Relaxed crystal structures

Ti6PdCu2 (I4/mmm), relaxed in r2SCAN:
{"group": "I4/mmm", "cell": {"a": 2.924, "c": 32.552}, "sites": [["Pd", "2a", 0, 0, 0], ["Ti", "4e", 0, 0, 0.4431], ["Ti", "4e", 0, 0, 0.1151], ["Cu", "4e", 0, 0, 0.3323], ["Ti", "4e", 0, 0, 0.2209]]}

Ti4VN5 (I4/mmm), relaxed in r2SCAN:
{"group": "I4/mmm", "cell": {"a": 2.985, "c": 21.107}, "sites": [["V", "2a", 0, 0, 0], ["N", "2b", 0, 0, 0.5], ["N", "4e", 0, 0, 0.0998], ["Ti", "4e", 0, 0, 0.4023], ["Ti", "4e", 0, 0, 0.2009], ["N", "4e", 0, 0, 0.301]]}

Ti4VN5 (I4/mmm), no spin, relaxed in r2SCAN:
{"group": "I4/mmm", "cell": {"a": 2.972, "c": 21.092}, "sites": [["V", "2a", 0, 0, 0], ["N", "2b", 0, 0, 0.5], ["N", "4e", 0, 0, 0.0996], ["Ti", "4e", 0, 0, 0.4032], ["Ti", "4e", 0, 0, 0.2004], ["N", "4e", 0, 0, 0.3009]]}

Ti2VN3 (I4/mmm), relaxed in r2SCAN:
{"group": "I4/mmm", "cell": {"a": 2.99, "c": 12.584}, "sites": [["V", "2a", 0, 0, 0], ["N", "2b", 0, 0, 0.5], ["N", "4e", 0, 0, 0.1675], ["Ti", "4e", 0, 0, 0.3387]]}

Ti2VN3 (I4/mmm), no spin, relaxed in r2SCAN:
{"group": "I4/mmm", "cell": {"a": 2.96, "c": 12.616}, "sites": [["V", "2a", 0, 0, 0], ["N", "2b", 0, 0, 0.5], ["N", "4e", 0, 0, 0.1677], ["Ti", "4e", 0, 0, 0.3399]]}

Ti6CuZn2 (I4/mmm), relaxed in r2SCAN:
{"group": "I4/mmm", "cell": {"a": 2.975, "c": 32.101}, "sites": [["Cu", "2a", 0, 0, 0], ["Ti", "4e", 0, 0, 0.4476], ["Ti", "4e", 0, 0, 0.1106], ["Zn", "4e", 0, 0, 0.3342], ["Ti", "4e", 0, 0, 0.2208]]}

Ti6AgZn2 (I4/mmm), relaxed in r2SCAN:
{"group": "I4/mmm", "cell": {"a": 3.001, "c": 32.8}, "sites": [["Ag", "2a", 0, 0, 0], ["Ti", "4e", 0, 0, 0.4398], ["Ti", "4e", 0, 0, 0.116], ["Zn", "4e", 0, 0, 0.331], ["Ti", "4e", 0, 0, 0.2219]]}

Ti6CuZn2 (I4/mmm), relaxed in PBEsol:
{"group": "I4/mmm", "cell": {"a": 2.916, "c": 32.577}, "sites": [["Cu", "2a", 0, 0, 0], ["Ti", "4e", 0, 0, 0.4479], ["Ti", "4e", 0, 0, 0.1099], ["Zn", "4e", 0, 0, 0.3345], ["Ti", "4e", 0, 0, 0.2207]]}
